Relaxed structures from a DFT study of S on C's site at the antiphase boundary on (110) in SiC (F-43m)

They can include metastable forms and reference structures, such as a clean host or a free molecule. Learned potentials proposed many of the starting structures, and made any amorphous part.

A guest at one site (C175SSi176), relaxed in r2SCAN:
352
Lattice="6.1609 -8.7129 0 6.1609 8.7129 0 0 0 34.0665" pbc="T T T"
Si 7.701 -6.317 0.622
Si 4.617 -6.323 0.654
C 6.158 -5.233 0.66
Si 1.54 -1.965 0.665
Si 4.619 -1.962 0.65
Si 7.701 -1.96 0.656
Si 10.783 -1.962 0.65
C 3.079 -0.874 0.67
C 6.159 -0.875 0.669
C 9.243 -0.875 0.669
Si 4.624 2.39 0.654
Si 7.701 2.389 0.664
C 3.083 3.48 0.66
C 6.162 3.479 0.671
C 9.241 3.479 0.671
C 6.162 7.839 0.67
Si 6.151 -8.497 2.205
Si 3.075 -4.144 2.212
Si 6.154 -4.119 2.182
Si 9.248 -4.119 2.182
C 4.615 -3.053 2.185
C 7.701 -3.05 2.19
Si 3.09 0.216 2.204
Si 6.169 0.213 2.211
Si 9.234 0.213 2.211
C 1.54 1.297 2.164
C 4.623 1.301 2.197
C 7.701 1.302 2.199
C 10.779 1.301 2.197
Si 6.167 4.568 2.211
C 4.626 5.66 2.185
C 7.701 5.659 2.2
Si 7.701 -6.148 3.486
Si 4.608 -6.327 3.724
Si 1.54 -1.987 3.734
Si 4.642 -1.991 3.722
Si 7.701 -1.969 3.723
Si 10.76 -1.991 3.722
Si 4.633 2.385 3.724
Si 7.701 2.388 3.727
C 6.14 -5.211 3.753
C 3.092 -0.899 3.759
C 6.164 -0.881 3.769
C 9.238 -0.881 3.769
C 3.101 3.502 3.753
C 6.161 3.477 3.77
C 9.241 3.477 3.77
C 6.149 7.813 3.759
C 4.621 -3.064 5.246
C 7.701 -3.058 5.246
C 7.701 1.303 5.249
C 4.621 5.649 5.246
Si 3.084 -4.147 5.326
Si 6.159 -4.123 5.32
Si 9.243 -4.123 5.32
Si 3.327 0.041 5.343
Si 12.075 0.041 5.343
Si 6.19 0.21 5.325
Si 9.212 0.21 5.325
S 1.54 1.3 5.256
C 4.653 1.304 5.252
C 10.749 1.304 5.252
Si 6.158 4.566 5.326
C 7.701 5.647 5.251
Si 4.61 -6.342 6.793
Si 1.54 -2.012 6.785
Si 4.653 -2.018 6.793
Si 7.701 -1.99 6.786
Si 10.75 -2.018 6.793
Si 4.632 2.371 6.793
Si 7.701 2.369 6.787
C 6.137 -5.213 6.918
C 3.094 -0.924 6.938
C 6.166 -0.888 6.911
C 9.236 -0.888 6.911
C 3.104 3.5 6.918
C 6.162 3.47 6.911
C 9.24 3.47 6.911
C 6.148 7.789 6.938
Si 7.701 -6.183 7.027
C 6.162 -4.552 8.429
C 3.086 -0.213 8.402
C 6.162 -0.21 8.402
C 9.24 -0.21 8.402
C 6.16 4.147 8.403
C 9.242 4.147 8.403
C 3.079 4.161 8.429
C 6.156 8.499 8.402
Si 7.701 -3.444 8.55
Si 4.626 0.888 8.537
Si 7.701 0.889 8.531
Si 10.776 0.888 8.537
Si 7.701 5.239 8.539
Si 4.618 -3.471 8.551
Si 1.54 0.861 8.572
Si 4.624 5.241 8.551
Si 6.158 -5.673 10.003
Si 3.081 -1.317 9.996
Si 6.16 -1.308 9.989
Si 9.242 -1.307 9.989
Si 3.084 3.04 10.003
Si 6.163 3.042 9.987
Si 9.24 3.042 9.987
Si 6.161 7.396 9.996
C 4.62 -2.388 10.064
C 7.701 -2.383 10.07
C 1.54 1.958 10.077
C 4.621 1.963 10.06
C 7.701 1.963 10.057
C 10.782 1.963 10.06
C 4.621 6.325 10.064
C 7.701 6.32 10.059
C 6.161 -4.569 11.541
C 3.081 -0.215 11.539
C 6.16 -0.212 11.537
C 9.242 -0.212 11.537
C 3.08 4.143 11.541
C 6.16 4.142 11.535
C 9.242 4.142 11.534
C 6.161 8.498 11.539
Si 4.62 -3.482 11.578
Si 7.701 -3.48 11.579
Si 1.54 0.869 11.59
Si 4.621 0.874 11.577
Si 7.701 0.875 11.573
Si 10.781 0.874 11.577
Si 4.622 5.231 11.578
Si 7.701 5.229 11.575
Si 6.161 -5.664 13.094
C 4.621 -2.394 13.106
C 7.701 -2.393 13.107
Si 3.081 -1.309 13.092
Si 6.161 -1.307 13.09
Si 9.241 -1.307 13.09
C 1.54 1.963 13.111
C 4.62 1.963 13.105
C 7.701 1.963 13.104
C 10.782 1.963 13.105
Si 3.081 3.049 13.094
Si 6.161 3.049 13.089
Si 9.241 3.049 13.089
C 4.62 6.319 13.106
C 7.701 6.318 13.105
Si 6.161 7.403 13.092
C 6.161 -4.57 14.633
Si 4.621 -3.481 14.64
Si 7.701 -3.48 14.641
C 3.08 -0.214 14.631
C 6.161 -0.213 14.63
C 9.241 -0.213 14.63
Si 1.54 0.875 14.643
Si 4.621 0.876 14.639
Si 7.701 0.876 14.638
Si 10.782 0.876 14.639
C 3.08 4.143 14.633
C 6.161 4.143 14.63
C 9.242 4.143 14.63
Si 4.621 5.232 14.64
Si 7.701 5.231 14.639
C 6.161 8.499 14.631
Si 6.161 -5.66 16.176
C 4.621 -2.391 16.174
C 7.701 -2.391 16.174
Si 3.081 -1.304 16.175
Si 6.161 -1.303 16.174
Si 9.241 -1.303 16.174
C 1.54 1.965 16.176
C 4.621 1.965 16.174
C 7.701 1.965 16.173
C 10.782 1.965 16.174
Si 3.08 3.053 16.175
Si 6.161 3.053 16.174
Si 9.241 3.053 16.174
C 4.621 6.322 16.174
C 7.701 6.321 16.173
Si 6.161 7.409 16.175
C 6.161 -4.567 17.717
Si 4.621 -3.478 17.71
Si 7.701 -3.478 17.71
C 3.081 -0.211 17.716
C 6.161 -0.211 17.716
C 9.242 -0.211 17.716
Si 1.54 0.878 17.711
Si 4.621 0.878 17.71
Si 7.701 0.878 17.71
Si 10.782 0.878 17.71
C 3.08 4.145 17.717
C 6.161 4.145 17.716
C 9.241 4.145 17.716
Si 4.621 5.234 17.71
Si 7.701 5.234 17.71
C 6.161 8.501 17.716
C 4.621 -2.389 19.242
C 7.701 -2.389 19.242
C 1.54 1.968 19.243
C 4.621 1.968 19.242
C 7.701 1.968 19.242
C 10.782 1.968 19.242
C 4.621 6.324 19.242
C 7.701 6.324 19.242
Si 6.161 -5.658 19.259
Si 3.081 -1.302 19.259
Si 6.161 -1.301 19.259
Si 9.241 -1.301 19.259
Si 3.08 3.055 19.259
Si 6.161 3.055 19.259
Si 9.241 3.055 19.259
Si 6.161 7.411 19.259
C 6.161 -4.563 20.81
Si 4.621 -3.477 20.774
Si 7.701 -3.477 20.774
C 3.08 -0.207 20.81
C 6.161 -0.207 20.809
C 9.241 -0.207 20.81
Si 1.54 0.88 20.775
Si 4.621 0.88 20.774
Si 7.701 0.88 20.774
Si 10.782 0.88 20.774
C 3.08 4.15 20.81
C 6.161 4.149 20.81
C 9.241 4.15 20.809
Si 4.621 5.236 20.774
Si 7.701 5.236 20.774
C 6.161 8.506 20.81
C 4.621 -2.384 22.286
C 7.701 -2.383 22.286
C 1.54 1.973 22.286
C 4.621 1.973 22.286
C 7.701 1.973 22.286
C 10.782 1.973 22.286
C 4.621 6.329 22.286
C 7.701 6.329 22.286
Si 6.161 -5.659 22.36
Si 3.08 -1.302 22.361
Si 6.161 -1.302 22.36
Si 9.241 -1.302 22.361
Si 3.08 3.054 22.36
Si 6.161 3.054 22.361
Si 9.241 3.054 22.361
Si 6.161 7.41 22.361
Si 4.621 -3.464 23.809
Si 7.701 -3.464 23.809
Si 1.54 0.892 23.809
Si 4.621 0.892 23.809
Si 7.701 0.892 23.81
Si 10.782 0.892 23.809
Si 4.621 5.249 23.809
Si 7.701 5.249 23.81
C 6.161 -4.557 23.939
C 3.08 -0.201 23.939
C 6.161 -0.201 23.939
C 9.241 -0.201 23.939
C 3.08 4.155 23.939
C 6.161 4.155 23.939
C 9.241 4.155 23.939
C 6.161 8.512 23.939
C 6.161 -5.244 25.424
C 3.08 -0.888 25.424
C 6.161 -0.887 25.425
C 9.241 -0.887 25.425
C 3.08 3.469 25.424
C 6.161 3.469 25.425
C 9.241 3.469 25.425
C 6.161 7.825 25.424
Si 4.621 -6.337 25.554
Si 7.701 -6.337 25.553
Si 1.54 -1.981 25.555
Si 4.621 -1.981 25.554
Si 7.701 -1.981 25.554
Si 10.782 -1.981 25.554
Si 4.621 2.376 25.554
Si 7.701 2.376 25.555
Si 6.161 -8.499 27.003
Si 3.081 -4.143 27.004
Si 6.161 -4.142 27.002
Si 9.242 -4.142 27.002
Si 3.081 0.214 27.003
Si 6.161 0.214 27.003
Si 9.242 0.214 27.003
Si 6.161 4.57 27.004
C 4.621 -3.061 27.078
C 7.701 -3.061 27.077
C 1.54 1.295 27.076
C 4.621 1.295 27.078
C 7.701 1.295 27.079
C 10.782 1.295 27.078
C 4.621 5.652 27.078
C 7.701 5.652 27.079
Si 4.621 -6.325 28.589
Si 7.701 -6.324 28.586
C 6.161 -5.238 28.553
Si 1.54 -1.968 28.591
Si 4.621 -1.968 28.589
Si 7.701 -1.967 28.589
Si 10.782 -1.968 28.589
C 3.081 -0.882 28.554
C 6.161 -0.881 28.554
C 9.242 -0.881 28.554
Si 4.621 2.388 28.589
Si 7.701 2.388 28.591
C 3.081 3.475 28.553
C 6.161 3.475 28.555
C 9.242 3.475 28.555
C 6.161 7.831 28.554
Si 6.161 -8.5 30.104
Si 3.08 -4.144 30.106
Si 6.161 -4.143 30.102
Si 9.241 -4.143 30.102
C 4.621 -3.056 30.121
C 7.701 -3.056 30.12
Si 3.08 0.213 30.104
Si 6.162 0.213 30.105
Si 9.241 0.213 30.105
C 1.54 1.3 30.117
C 4.621 1.3 30.122
C 7.701 1.3 30.123
C 10.782 1.3 30.122
Si 6.162 4.569 30.106
C 4.621 5.657 30.121
C 7.701 5.656 30.123
Si 7.701 -6.322 31.642
C 6.161 -5.234 31.644
C 3.08 -0.878 31.648
C 6.161 -0.877 31.648
C 9.241 -0.878 31.648
C 3.08 3.479 31.644
C 6.161 7.834 31.648
Si 4.62 -6.323 31.654
Si 1.54 -1.968 31.655
Si 4.621 -1.966 31.653
Si 7.701 -1.966 31.651
Si 10.782 -1.966 31.653
Si 4.621 2.39 31.654
Si 7.701 2.389 31.655
C 6.161 3.479 31.65
C 9.241 3.479 31.65
Si 6.158 -8.499 33.186
Si 3.081 -4.143 33.192
Si 6.158 -4.139 33.181
Si 9.245 -4.139 33.182
C 4.619 -3.053 33.189
C 7.701 -3.054 33.19
Si 3.084 0.214 33.186
Si 6.16 0.214 33.189
Si 9.242 0.214 33.189
C 1.54 1.299 33.176
C 4.621 1.301 33.191
C 7.701 1.302 33.194
C 10.782 1.301 33.191
Si 6.16 4.57 33.192
C 4.622 5.66 33.189
C 7.701 5.659 33.196

A guest at one site (C175SSi176), relaxed in r2SCAN:
352
Lattice="6.1609 -8.7129 0 6.1609 8.7129 0 0 0 34.0665" pbc="T T T"
Si 4.612 -6.329 0.649
Si 7.71 -6.329 0.649
C 6.161 -5.241 0.634
Si 4.615 -1.952 0.632
Si 7.706 -1.952 0.632
Si 1.536 -1.974 0.659
Si 10.786 -1.974 0.659
C 3.077 -0.879 0.656
C 6.161 -0.875 0.663
C 9.244 -0.879 0.656
Si 4.627 2.384 0.66
Si 7.694 2.384 0.66
C 3.081 3.478 0.671
C 6.161 3.478 0.672
C 9.24 3.478 0.671
C 6.161 7.832 0.671
Si 6.161 -3.969 1.963
Si 6.161 -8.518 2.214
Si 3.069 -4.14 2.211
Si 9.252 -4.14 2.211
C 4.6 -3.031 2.184
C 7.722 -3.031 2.184
Si 3.103 0.191 2.208
Si 6.161 0.212 2.207
Si 9.218 0.191 2.208
C 1.552 1.274 2.176
C 4.625 1.297 2.196
C 7.696 1.297 2.196
C 10.769 1.274 2.176
Si 6.161 4.57 2.212
C 4.622 5.658 2.199
C 7.7 5.658 2.199
Si 1.546 -1.978 3.738
Si 4.619 -1.963 3.737
Si 7.702 -1.963 3.737
Si 10.776 -1.978 3.738
Si 1.794 2.204 3.734
Si 10.527 2.204 3.734
Si 4.646 2.374 3.737
Si 7.676 2.374 3.737
S 6.161 -5.233 3.794
C 3.082 -0.885 3.772
C 6.161 -0.88 3.772
C 9.239 -0.885 3.772
C 3.112 3.483 3.772
C 6.161 3.479 3.773
C 9.21 3.483 3.772
C 6.161 7.828 3.774
Si 6.161 -8.515 5.339
Si 3.07 -4.136 5.337
Si 9.252 -4.136 5.337
C 4.6 -3.035 5.264
C 7.721 -3.035 5.264
Si 3.102 0.194 5.341
Si 6.161 0.217 5.34
Si 9.22 0.194 5.341
C 1.55 1.27 5.28
C 4.624 1.294 5.256
C 7.697 1.294 5.256
C 10.771 1.27 5.28
Si 6.161 4.573 5.338
C 4.622 5.653 5.256
C 7.699 5.653 5.255
Si 6.161 -3.942 5.62
Si 4.613 -6.342 6.8
Si 7.708 -6.342 6.8
Si 1.537 -1.99 6.79
Si 4.617 -1.971 6.815
Si 7.705 -1.971 6.815
Si 10.784 -1.99 6.79
Si 4.625 2.369 6.787
Si 7.696 2.369 6.787
C 3.078 -0.893 6.928
C 6.161 -0.877 6.917
C 9.243 -0.893 6.928
C 3.082 3.467 6.911
C 6.161 3.47 6.913
C 9.24 3.467 6.911
C 6.161 7.824 6.915
C 6.161 -5.238 6.968
C 3.079 -0.205 8.41
C 6.161 -0.201 8.408
C 9.243 -0.205 8.41
C 3.079 4.147 8.404
C 6.161 4.149 8.403
C 9.242 4.147 8.404
C 6.161 8.507 8.403
C 6.161 -4.572 8.454
Si 1.539 0.888 8.54
Si 4.618 0.892 8.536
Si 7.703 0.892 8.536
Si 10.782 0.888 8.54
Si 4.62 5.243 8.534
Si 7.702 5.243 8.534
Si 4.62 -3.472 8.551
Si 7.702 -3.472 8.551
Si 6.161 -5.677 10.013
Si 3.079 -1.309 9.987
Si 6.161 -1.308 9.99
Si 9.243 -1.309 9.987
Si 3.08 3.044 9.984
Si 6.161 3.047 9.986
Si 9.242 3.044 9.984
Si 6.161 7.401 9.986
C 4.62 -2.387 10.065
C 7.701 -2.387 10.065
C 1.541 1.963 10.065
C 4.621 1.967 10.06
C 7.701 1.967 10.06
C 10.781 1.963 10.065
C 4.62 6.322 10.058
C 7.701 6.322 10.058
C 6.161 -4.569 11.547
C 3.081 -0.213 11.538
C 6.161 -0.211 11.537
C 9.241 -0.213 11.538
C 3.08 4.144 11.534
C 6.161 4.145 11.534
C 9.242 4.144 11.534
C 6.161 8.499 11.536
Si 4.621 -3.481 11.577
Si 7.7 -3.481 11.577
Si 1.54 0.872 11.576
Si 4.621 0.875 11.573
Si 7.701 0.875 11.573
Si 10.781 0.872 11.576
Si 4.621 5.231 11.571
Si 7.701 5.231 11.571
Si 6.161 -5.662 13.093
C 4.62 -2.392 13.106
C 7.701 -2.392 13.106
Si 3.081 -1.306 13.089
Si 6.161 -1.305 13.088
Si 9.241 -1.306 13.089
C 1.54 1.964 13.105
C 4.62 1.965 13.103
C 7.701 1.965 13.103
C 10.781 1.964 13.105
Si 3.08 3.051 13.087
Si 6.161 3.052 13.086
Si 9.241 3.051 13.087
C 4.62 6.32 13.103
C 7.701 6.32 13.103
Si 6.161 7.406 13.087
C 6.161 -4.569 14.634
Si 4.62 -3.48 14.639
Si 7.701 -3.48 14.639
C 3.08 -0.212 14.63
C 6.161 -0.212 14.63
C 9.241 -0.212 14.63
Si 1.54 0.876 14.638
Si 4.62 0.877 14.637
Si 7.701 0.877 14.637
Si 10.781 0.876 14.638
C 3.08 4.144 14.629
C 6.161 4.144 14.629
C 9.241 4.144 14.629
Si 4.62 5.233 14.636
Si 7.701 5.233 14.636
C 6.161 8.5 14.629
Si 6.161 -5.659 16.175
C 4.621 -2.39 16.173
C 7.701 -2.39 16.173
Si 3.08 -1.302 16.173
Si 6.161 -1.302 16.173
Si 9.241 -1.302 16.173
C 1.54 1.966 16.173
C 4.621 1.966 16.172
C 7.701 1.966 16.172
C 10.782 1.966 16.173
Si 3.08 3.054 16.172
Si 6.161 3.055 16.172
Si 9.241 3.054 16.172
C 4.62 6.322 16.172
C 7.701 6.323 16.172
Si 6.161 7.411 16.172
C 6.161 -4.567 17.716
Si 4.621 -3.478 17.709
Si 7.701 -3.478 17.709
C 3.08 -0.21 17.715
C 6.161 -0.21 17.715
C 9.241 -0.21 17.715
Si 1.54 0.878 17.708
Si 4.621 0.879 17.708
Si 7.701 0.879 17.708
Si 10.781 0.878 17.708
C 3.08 4.146 17.715
C 6.161 4.146 17.714
C 9.241 4.146 17.715
Si 4.621 5.235 17.708
Si 7.701 5.235 17.708
C 6.161 8.502 17.715
C 4.621 -2.388 19.241
C 7.701 -2.388 19.241
C 1.54 1.968 19.241
C 4.62 1.968 19.24
C 7.701 1.968 19.24
C 10.781 1.968 19.241
C 4.62 6.324 19.24
C 7.701 6.324 19.24
Si 6.161 -5.657 19.258
Si 3.08 -1.301 19.257
Si 6.161 -1.301 19.257
Si 9.241 -1.301 19.257
Si 3.08 3.056 19.257
Si 6.161 3.056 19.257
Si 9.241 3.056 19.257
Si 6.161 7.412 19.257
C 6.161 -4.563 20.808
Si 4.621 -3.477 20.772
Si 7.701 -3.477 20.772
C 3.08 -0.207 20.808
C 6.161 -0.206 20.808
C 9.241 -0.207 20.808
Si 1.54 0.88 20.772
Si 4.621 0.88 20.772
Si 7.701 0.88 20.772
Si 10.781 0.88 20.772
C 3.08 4.15 20.808
C 6.161 4.15 20.808
C 9.241 4.15 20.808
Si 4.621 5.236 20.772
Si 7.701 5.236 20.772
C 6.161 8.506 20.808
C 4.621 -2.384 22.284
C 7.701 -2.384 22.284
C 1.54 1.973 22.284
C 4.621 1.973 22.284
C 7.701 1.973 22.284
C 10.782 1.973 22.284
C 4.621 6.329 22.284
C 7.701 6.329 22.284
Si 6.161 -5.659 22.358
Si 3.08 -1.302 22.358
Si 6.161 -1.302 22.358
Si 9.241 -1.302 22.358
Si 3.08 3.054 22.358
Si 6.161 3.054 22.358
Si 9.241 3.054 22.358
Si 6.161 7.41 22.358
Si 4.621 -3.465 23.806
Si 7.701 -3.465 23.806
Si 1.54 0.892 23.807
Si 4.621 0.892 23.807
Si 7.701 0.892 23.807
Si 10.781 0.892 23.807
Si 4.621 5.248 23.807
Si 7.701 5.248 23.807
C 6.161 -4.558 23.936
C 3.08 -0.201 23.937
C 6.161 -0.201 23.937
C 9.241 -0.201 23.937
C 3.08 4.155 23.937
C 6.161 4.155 23.937
C 9.241 4.155 23.937
C 6.161 8.511 23.937
C 6.161 -5.245 25.421
C 3.08 -0.888 25.422
C 6.161 -0.888 25.422
C 9.241 -0.888 25.422
C 3.08 3.468 25.422
C 6.161 3.468 25.423
C 9.241 3.468 25.422
C 6.161 7.824 25.423
Si 4.62 -6.338 25.551
Si 7.701 -6.338 25.551
Si 1.54 -1.982 25.552
Si 4.621 -1.981 25.551
Si 7.701 -1.981 25.551
Si 10.781 -1.982 25.552
Si 4.621 2.375 25.552
Si 7.701 2.375 25.552
Si 6.161 -8.501 27.001
Si 3.08 -4.144 27
Si 6.161 -4.144 26.997
Si 9.241 -4.144 27
Si 3.08 0.213 27
Si 6.161 0.213 27
Si 9.241 0.213 27
Si 6.161 4.569 27.002
C 4.62 -3.062 27.074
C 7.701 -3.062 27.074
C 1.54 1.294 27.075
C 4.62 1.294 27.076
C 7.701 1.294 27.076
C 10.781 1.294 27.075
C 4.62 5.65 27.076
C 7.701 5.65 27.076
C 6.161 -5.24 28.546
Si 4.621 -6.326 28.585
Si 7.701 -6.326 28.585
Si 1.54 -1.97 28.587
Si 4.621 -1.969 28.584
Si 7.701 -1.969 28.584
Si 10.782 -1.97 28.587
C 3.08 -0.883 28.551
C 6.161 -0.883 28.551
C 9.241 -0.883 28.551
Si 4.621 2.387 28.587
Si 7.701 2.387 28.587
C 3.08 3.473 28.552
C 6.161 3.474 28.553
C 9.241 3.473 28.552
C 6.161 7.829 28.553
Si 6.161 -8.503 30.103
Si 3.08 -4.145 30.102
Si 6.161 -4.144 30.091
Si 9.241 -4.145 30.102
C 4.621 -3.058 30.116
C 7.701 -3.058 30.116
Si 3.08 0.212 30.101
Si 6.161 0.211 30.1
Si 9.241 0.212 30.101
C 1.54 1.298 30.118
C 4.621 1.299 30.12
C 7.701 1.299 30.12
C 10.782 1.298 30.118
Si 6.161 4.567 30.103
C 4.621 5.655 30.121
C 7.701 5.655 30.121
Si 4.618 -6.326 31.646
Si 7.704 -6.326 31.646
C 6.161 -5.239 31.63
Si 4.618 -1.966 31.643
Si 7.704 -1.966 31.643
C 3.079 -0.878 31.644
C 6.161 -0.879 31.645
C 9.243 -0.878 31.644
C 3.08 3.476 31.645
C 6.161 3.477 31.648
C 9.241 3.476 31.645
C 6.161 7.834 31.65
Si 1.54 -1.969 31.653
Si 10.781 -1.969 31.653
Si 4.62 2.388 31.651
Si 7.702 2.388 31.651
Si 6.161 -8.5 33.194
Si 3.077 -4.145 33.184
Si 6.161 -4.138 33.152
Si 9.244 -4.145 33.184
C 4.618 -3.058 33.18
C 7.704 -3.058 33.18
Si 3.079 0.215 33.18
Si 6.161 0.218 33.187
Si 9.242 0.215 33.18
C 1.539 1.302 33.188
C 4.619 1.301 33.19
C 7.703 1.301 33.19
C 10.782 1.302 33.188
Si 6.161 4.567 33.193
C 4.621 5.655 33.191
C 7.701 5.655 33.191
